Relaxed structures from a DFT study of these cases:
- the reaction Mo(PhEt)2 → C16H19Mo* + H* (by C-H scission; Mo(PhEt)2 = bis(ethylbenzene)molybdenum) at a full inhibitor layer of bis(dimethylamino)dimethylsilane (bound by SiMe2(NMe2)2 → SiC4H12N* + C2H6N*; 1.3 per nm²), less one molecule per cell, on bare W(110)
- bis(ethylbenzene)molybdenum adsorbed on a full inhibitor layer of bis(dimethylamino)dimethylsilane (bound by SiMe2(NMe2)2 → SiC4H12N* + C2H6N*; 1.3 per nm²), less one molecule per cell, on bare W(110)
- the reaction Mo(PhEt)2 → C16H19Mo* + H* (by C-H scission; Mo(PhEt)2 = bis(ethylbenzene)molybdenum) at a full inhibitor layer of bis(dimethylamino)dimethylsilane (bound by SiMe2(NMe2)2 → SiC4H12N* + C2H6N*; 1.3 per nm²) on bare W(110)
- bis(ethylbenzene)molybdenum adsorbed on a full inhibitor layer of bis(dimethylamino)dimethylsilane (bound by SiMe2(NMe2)2 → SiC4H12N* + C2H6N*; 1.3 per nm²) on bare W(110)

They can include metastable forms and reference structures, such as a clean host or a free molecule. Learned potentials proposed many of the starting structures, and made any amorphous part.

A slab (C22H38MoN2SiW84), relaxed in r2SCAN+rVV10 with the first 42 atoms held:
148
Lattice="12.9382 0 0 -5.9863 11.47 0 0 0 27.5" pbc="T T F"
W 3.862 0.273 6
W 11.586 0.819 6
W 6.373 1.365 6
W 1.159 1.912 6
W 8.883 2.458 6
W 3.669 3.004 6
W -1.545 3.55 6
W 6.179 4.096 6
W 0.965 4.643 6
W 8.69 5.189 6
W 3.476 5.735 6
W -1.738 6.281 6
W 5.986 6.827 6
W 0.772 7.374 6
W 8.497 7.92 6
W 3.283 8.466 6
W -1.931 9.012 6
W 5.793 9.558 6
W 0.579 10.104 6
W -4.635 10.651 6
W 3.09 11.197 6
W 0 0 8.235
W 7.724 0.546 8.235
W 2.51 1.092 8.235
W 10.235 1.639 8.235
W 5.021 2.185 8.235
W -0.193 2.731 8.235
W 7.531 3.277 8.235
W 2.317 3.823 8.235
W 10.042 4.37 8.235
W 4.828 4.916 8.235
W -0.386 5.462 8.235
W 7.338 6.008 8.235
W 2.124 6.554 8.235
W -3.09 7.101 8.235
W 4.635 7.647 8.235
W -0.579 8.193 8.235
W 7.145 8.739 8.235
W 1.931 9.285 8.235
W -3.283 9.832 8.235
W 4.441 10.378 8.235
W -0.772 10.924 8.235
W 1.14 1.932 10.443
W 0.951 4.651 10.445
W 0.805 7.37 10.434
W 3.866 0.277 10.522
W 11.57 0.799 10.473
W 6.375 1.349 10.512
W 8.872 2.443 10.479
W 3.661 2.987 10.477
W -1.555 3.555 10.458
W 6.186 4.089 10.489
W 8.689 5.189 10.482
W 3.47 5.72 10.462
W -1.735 6.291 10.467
W 5.995 6.831 10.459
W 8.505 7.928 10.488
W 3.308 8.476 10.468
W -1.92 9.029 10.482
W 5.8 9.552 10.464
W 0.581 10.105 10.465
W -4.632 10.673 10.485
W 3.078 11.189 10.482
W 10.232 1.643 12.596
W -0.229 2.715 12.599
W 10.067 4.38 12.61
W 4.809 4.952 12.568
W -0.38 5.461 12.592
W 2.14 6.554 12.604
W 4.644 7.626 12.603
W -0.502 8.172 12.597
W 7.151 8.715 12.617
W 6.925 11.465 12.591
W 7.741 0.58 12.729
W 2.405 1.141 12.693
W 7.486 3.312 12.717
W 2.289 3.808 12.671
W 7.404 6 12.716
W -3.111 7.095 12.659
W 1.96 9.284 12.657
W 4.989 2.214 12.756
W -3.304 9.831 12.782
W 4.467 10.371 12.767
W -0.761 10.932 12.775
H 4.845 3.264 14.386
H 2.684 4.042 14.481
N 7.552 4.675 14.486
C -2.655 8.557 14.545
C -1.23 8.977 14.473
H -0.516 8.085 14.638
Mo 3.845 0.464 14.724
H 9.685 4.296 14.728
H -2.812 7.452 14.741
H 7.686 1.421 14.769
C 2.706 2.83 14.783
H 7.646 8.313 14.843
H -0.028 2.702 14.866
Si 2.568 10.349 14.911
C 4.149 2.506 14.988
H 5.511 5.043 15
N 4.403 10.331 15.035
C 8.774 4.584 15.293
H 4.139 8.244 15.273
H 5.807 8.771 15.26
C -3.528 9.439 15.303
C -0.831 10.144 15.262
H 0.226 10.295 15.323
H 10.732 0.919 15.357
H 0.632 5.1 15.421
C 7.983 0.615 15.489
C 6.482 4.877 15.478
H 6.168 11.385 15.536
C 4.819 9.033 15.607
C 8.028 8.986 15.642
H 7.374 9.853 15.704
C 5.09 11.423 15.732
H 9.005 5.529 15.798
C 1.835 2.646 15.933
C 0.38 2.985 15.86
H 8.666 3.792 16.049
H -0.979 4.669 16.008
H 7.103 0.475 16.121
H 8.77 1.08 16.086
C 0.088 4.462 16.126
H 6.693 5.779 16.066
H 6.4 4.029 16.166
C 4.615 2.159 16.309
H 2.198 8.243 16.301
C -2.988 10.347 16.279
C -1.614 10.539 16.395
H 5.679 2.037 16.473
C 2.098 9.316 16.468
H -0.176 2.368 16.575
H 4.801 9.066 16.703
H 1.081 9.502 16.808
H 4.92 11.365 16.818
H 8.664 7.353 16.932
C 7.979 8.202 16.958
H -3.665 10.772 17.014
H 0.393 4.737 17.138
H 6.973 7.821 17.148
C 2.362 2.338 17.184
H -1.177 11.05 17.241
H 2.767 9.6 17.288
C 3.729 2.136 17.386
H 8.265 8.833 17.801
H 1.682 2.258 18.025
H 4.101 1.914 18.38

A slab (C22H38MoN2SiW84), relaxed in r2SCAN+rVV10 with the first 42 atoms held:
148
Lattice="12.9382 0 0 -5.9863 11.47 0 0 0 27.5" pbc="T T F"
W 3.862 0.273 6
W 11.586 0.819 6
W 6.373 1.365 6
W 1.159 1.912 6
W 8.883 2.458 6
W 3.669 3.004 6
W -1.545 3.55 6
W 6.179 4.096 6
W 0.965 4.643 6
W 8.69 5.189 6
W 3.476 5.735 6
W -1.738 6.281 6
W 5.986 6.827 6
W 0.772 7.374 6
W 8.497 7.92 6
W 3.283 8.466 6
W -1.931 9.012 6
W 5.793 9.558 6
W 0.579 10.104 6
W -4.635 10.651 6
W 3.09 11.197 6
W 0 0 8.235
W 7.724 0.546 8.235
W 2.51 1.092 8.235
W 10.235 1.639 8.235
W 5.021 2.185 8.235
W -0.193 2.731 8.235
W 7.531 3.277 8.235
W 2.317 3.823 8.235
W 10.042 4.37 8.235
W 4.828 4.916 8.235
W -0.386 5.462 8.235
W 7.338 6.008 8.235
W 2.124 6.554 8.235
W -3.09 7.101 8.235
W 4.635 7.647 8.235
W -0.579 8.193 8.235
W 7.145 8.739 8.235
W 1.931 9.285 8.235
W -3.283 9.832 8.235
W 4.441 10.378 8.235
W -0.772 10.924 8.235
W 1.131 1.927 10.435
W 0.798 7.372 10.441
W 3.871 0.274 10.488
W 11.568 0.798 10.472
W 6.384 1.351 10.486
W 8.883 2.447 10.471
W 3.644 2.992 10.478
W -1.55 3.561 10.463
W 6.185 4.093 10.487
W 0.966 4.647 10.475
W 8.692 5.193 10.497
W 3.477 5.721 10.469
W -1.732 6.292 10.478
W 5.992 6.823 10.468
W 8.494 7.921 10.494
W 3.302 8.474 10.471
W -1.93 9.027 10.487
W 5.792 9.547 10.469
W 0.574 10.105 10.47
W -4.646 10.663 10.46
W 3.082 11.187 10.483
W 2.422 1.098 12.646
W 10.248 1.648 12.595
W -0.199 2.716 12.591
W 10.082 4.381 12.622
W 4.808 4.916 12.597
W -0.377 5.476 12.619
W 2.13 6.565 12.6
W 4.638 7.616 12.615
W -0.529 8.192 12.608
W 7.127 8.704 12.613
W 6.937 11.449 12.599
W 7.729 0.586 12.688
W 5.031 2.178 12.692
W 7.506 3.299 12.709
W 2.304 3.807 12.692
W 7.386 5.992 12.748
W -3.116 7.095 12.707
W 1.964 9.294 12.663
W -3.315 9.808 12.737
W -0.802 10.96 12.747
W 4.46 10.372 12.781
C -1.452 9.304 14.351
N 7.523 4.587 14.488
H -2.712 7.554 14.625
H -0.635 8.497 14.571
C -2.822 8.709 14.598
Mo 3.795 1.113 14.666
H 9.654 4.755 14.767
H 7.498 1.373 14.867
H 5.452 4.52 14.917
Si 2.611 10.428 14.883
N 4.45 10.537 15.045
C -1.091 10.545 15.09
H 10.634 1.179 15.185
C 8.728 4.493 15.317
H 4.637 8.443 15.345
H -0.029 10.664 15.254
C 6.409 4.553 15.444
H 12.116 0.265 15.476
H -1.323 3.633 15.547
H 3.595 4.713 15.491
H 1.248 5.328 15.507
H 7.631 8.003 15.53
H 6.122 9.383 15.543
C 11.031 0.268 15.644
C 7.925 0.621 15.563
H 8.835 3.491 15.75
C 5.047 9.379 15.732
C 2.878 4.009 15.891
C 1.536 4.363 15.907
H -0.812 6.001 15.877
C -3.495 9.071 15.85
H 8.709 1.148 16.11
H 6.457 3.651 16.072
H 8.694 5.224 16.136
H 6.43 5.441 16.091
H 2.464 8.209 16.086
C -1.932 10.948 16.193
H 7.118 0.393 16.266
C 8.375 8.142 16.331
H 1.006 9.163 16.322
C 2.095 9.219 16.263
H 8.834 7.149 16.424
C 3.301 2.797 16.463
C 0.572 3.519 16.479
C -0.874 3.916 16.514
H 4.368 2.611 16.607
C -3.064 10.143 16.566
H 10.837 0.299 16.727
C -1.105 5.407 16.748
H 4.862 9.433 16.812
H -2.161 5.611 16.931
H 4.561 0.004 17.004
C 2.342 1.953 17.035
C 0.994 2.31 17.019
H 2.463 9.571 17.235
H -1.385 3.324 17.281
H 0.267 1.65 17.481
H -3.564 10.382 17.497
H 2.645 1.062 17.561
H -0.537 5.764 17.611
C 7.704 8.503 17.645
H 7.261 9.501 17.611
H 6.905 7.794 17.873
H 8.417 8.482 18.472

A slab (C6H18N2SiW84), relaxed in r2SCAN+rVV10 with the first 42 atoms held:
111
Lattice="12.9382 0 0 -5.9863 11.47 0 0 0 25" pbc="T T F"
W 3.862 0.273 6
W 11.586 0.819 6
W 6.373 1.365 6
W 1.159 1.912 6
W 8.883 2.458 6
W 3.669 3.004 6
W -1.545 3.55 6
W 6.179 4.096 6
W 0.965 4.643 6
W 8.69 5.189 6
W 3.476 5.735 6
W -1.738 6.281 6
W 5.986 6.827 6
W 0.772 7.374 6
W 8.497 7.92 6
W 3.283 8.466 6
W -1.931 9.012 6
W 5.793 9.558 6
W 0.579 10.104 6
W -4.635 10.651 6
W 3.09 11.197 6
W 0 0 8.235
W 7.724 0.546 8.235
W 2.51 1.092 8.235
W 10.235 1.639 8.235
W 5.021 2.185 8.235
W -0.193 2.731 8.235
W 7.531 3.277 8.235
W 2.317 3.823 8.235
W 10.042 4.37 8.235
W 4.828 4.916 8.235
W -0.386 5.462 8.235
W 7.338 6.008 8.235
W 2.124 6.554 8.235
W -3.09 7.101 8.235
W 4.635 7.647 8.235
W -0.579 8.193 8.235
W 7.145 8.739 8.235
W 1.931 9.285 8.235
W -3.283 9.832 8.235
W 4.441 10.378 8.235
W -0.772 10.924 8.235
W 3.859 0.27 10.471
W 11.576 0.803 10.48
W 6.381 1.372 10.482
W 1.157 1.913 10.468
W 8.88 2.442 10.477
W 3.669 2.998 10.466
W -1.541 3.552 10.464
W 6.187 4.104 10.48
W 0.967 4.643 10.475
W 8.686 5.183 10.481
W 3.474 5.733 10.466
W -1.736 6.285 10.463
W 5.99 6.834 10.47
W 0.777 7.377 10.467
W 8.488 7.911 10.48
W 3.297 8.476 10.473
W -1.931 9.012 10.467
W 5.793 9.557 10.468
W 0.575 10.117 10.47
W -4.638 10.649 10.473
W 3.082 11.192 10.487
W 2.509 1.099 12.638
W 10.25 1.653 12.599
W 4.99 2.187 12.62
W -0.176 2.722 12.632
W 2.298 3.815 12.641
W 10.083 4.376 12.602
W 4.785 4.912 12.596
W -0.371 5.469 12.633
W 2.117 6.57 12.632
W -3.075 7.096 12.632
W 4.64 7.644 12.607
W -0.581 8.194 12.63
W 7.154 8.713 12.634
W 1.923 9.281 12.646
W -3.291 9.82 12.635
W -0.787 10.922 12.617
W -5.967 11.466 12.613
W 7.716 0.586 12.738
W 7.486 3.307 12.7
W 7.381 6.002 12.727
W 4.46 10.384 12.786
N 7.436 4.639 14.467
H 7.563 1.447 14.743
H 5.313 4.598 14.827
H 9.561 4.673 14.824
Si 2.521 10.402 14.863
N 4.36 10.512 15.053
H 10.487 1.156 15.225
C 7.776 0.598 15.444
C 6.272 4.605 15.369
C 8.602 4.667 15.366
H 4.535 8.416 15.355
H 11.981 0.277 15.557
H 6.029 9.339 15.589
C 10.895 0.251 15.688
C 4.948 9.347 15.75
H 6.819 0.377 15.918
H 6.275 3.693 15.982
H 8.598 3.788 16.023
H 6.274 5.481 16.028
H 8.605 5.576 15.981
H 2.272 8.216 16.096
H 8.454 1.044 16.176
H 0.829 9.219 16.194
C 1.92 9.239 16.227
H 10.662 0.263 16.761
H 4.738 9.399 16.826
H 2.231 9.607 17.211

A slab (C22H38MoN2SiW84), relaxed in r2SCAN+rVV10 with the first 42 atoms held:
148
Lattice="12.9382 0 0 -5.9863 11.47 0 0 0 27.5" pbc="T T F"
W 3.862 0.273 6
W 11.586 0.819 6
W 6.373 1.365 6
W 1.159 1.912 6
W 8.883 2.458 6
W 3.669 3.004 6
W -1.545 3.55 6
W 6.179 4.096 6
W 0.965 4.643 6
W 8.69 5.189 6
W 3.476 5.735 6
W -1.738 6.281 6
W 5.986 6.827 6
W 0.772 7.374 6
W 8.497 7.92 6
W 3.283 8.466 6
W -1.931 9.012 6
W 5.793 9.558 6
W 0.579 10.104 6
W -4.635 10.651 6
W 3.09 11.197 6
W 0 0 8.235
W 7.724 0.546 8.235
W 2.51 1.092 8.235
W 10.235 1.639 8.235
W 5.021 2.185 8.235
W -0.193 2.731 8.235
W 7.531 3.277 8.235
W 2.317 3.823 8.235
W 10.042 4.37 8.235
W 4.828 4.916 8.235
W -0.386 5.462 8.235
W 7.338 6.008 8.235
W 2.124 6.554 8.235
W -3.09 7.101 8.235
W 4.635 7.647 8.235
W -0.579 8.193 8.235
W 7.145 8.739 8.235
W 1.931 9.285 8.235
W -3.283 9.832 8.235
W 4.441 10.378 8.235
W -0.772 10.924 8.235
W 1.142 1.929 10.448
W 0.804 7.369 10.43
W 3.865 0.279 10.518
W 11.57 0.799 10.473
W 6.379 1.345 10.503
W 8.871 2.443 10.479
W 3.657 2.987 10.488
W -1.554 3.556 10.455
W 6.184 4.086 10.486
W 0.957 4.648 10.462
W 8.689 5.189 10.482
W 3.467 5.725 10.466
W -1.737 6.291 10.467
W 5.994 6.829 10.457
W 8.504 7.928 10.485
W 3.307 8.475 10.467
W -1.925 9.033 10.483
W 5.8 9.55 10.461
W 0.582 10.103 10.463
W -4.631 10.672 10.483
W 3.077 11.19 10.478
W 10.222 1.636 12.595
W -0.244 2.699 12.598
W 10.071 4.383 12.608
W 4.807 4.964 12.572
W -0.392 5.451 12.61
W 2.141 6.559 12.618
W 4.637 7.621 12.602
W -0.518 8.174 12.585
W 7.156 8.716 12.607
W 6.924 11.448 12.592
W 7.74 0.58 12.723
W 2.379 1.138 12.716
W 5.002 2.214 12.734
W 7.484 3.307 12.721
W 2.27 3.813 12.715
W 7.405 6 12.71
W -3.121 7.102 12.662
W 1.957 9.284 12.652
W -3.294 9.838 12.791
W 4.466 10.371 12.763
W -0.761 10.936 12.774
H 1.328 5.268 13.753
H 4.734 3.389 14.15
C -1.267 9.008 14.442
N 7.565 4.672 14.484
C 2.63 2.553 14.617
H -0.559 8.085 14.567
C -2.687 8.591 14.593
Mo 3.849 0.476 14.733
H 9.702 4.301 14.711
H -2.827 7.469 14.722
H 7.695 1.398 14.796
C 4.096 2.504 14.843
H -0.088 2.614 14.758
Si 2.577 10.335 14.912
H 5.518 4.978 15.027
H 7.685 8.259 15.044
N 4.412 10.307 15.024
H 4.179 8.21 15.22
H 5.841 8.775 15.236
C -0.801 10.137 15.242
C 8.795 4.601 15.277
H 0.261 10.257 15.274
H 10.761 0.889 15.356
C 7.995 0.595 15.514
C 6.511 4.928 15.482
C -3.504 9.383 15.481
H 6.192 11.335 15.491
C 4.842 9.007 15.576
H 0.241 4.993 15.662
C 5.119 11.387 15.715
C 1.804 2.677 15.802
C 0.311 2.825 15.769
H 9.032 5.556 15.761
C 8.067 8.917 15.843
H 7.405 9.778 15.921
H 8.699 3.822 16.049
H 6.687 5.9 15.96
H 8.788 1.057 16.107
H 7.121 0.453 16.154
C 4.606 2.351 16.181
H -1.281 4.239 16.154
H 5.674 2.246 16.334
C -0.194 4.182 16.25
H 6.503 4.16 16.262
H 2.257 8.211 16.283
H -0.135 2.037 16.387
C -2.939 10.351 16.353
C -1.552 10.588 16.368
C 2.118 9.279 16.454
H 4.81 9.017 16.673
H 1.09 9.427 16.778
H 4.974 11.321 16.804
C 2.373 2.68 17.071
H 8.733 7.291 17.132
H -3.575 10.79 17.115
C 8.054 8.145 17.167
H -1.081 11.133 17.175
C 3.746 2.481 17.261
H 0.07 4.346 17.297
H 2.765 9.582 17.286
H 7.05 7.772 17.383
H 1.731 2.782 17.939
H -4.574 8.783 17.996
H 4.141 2.405 18.27
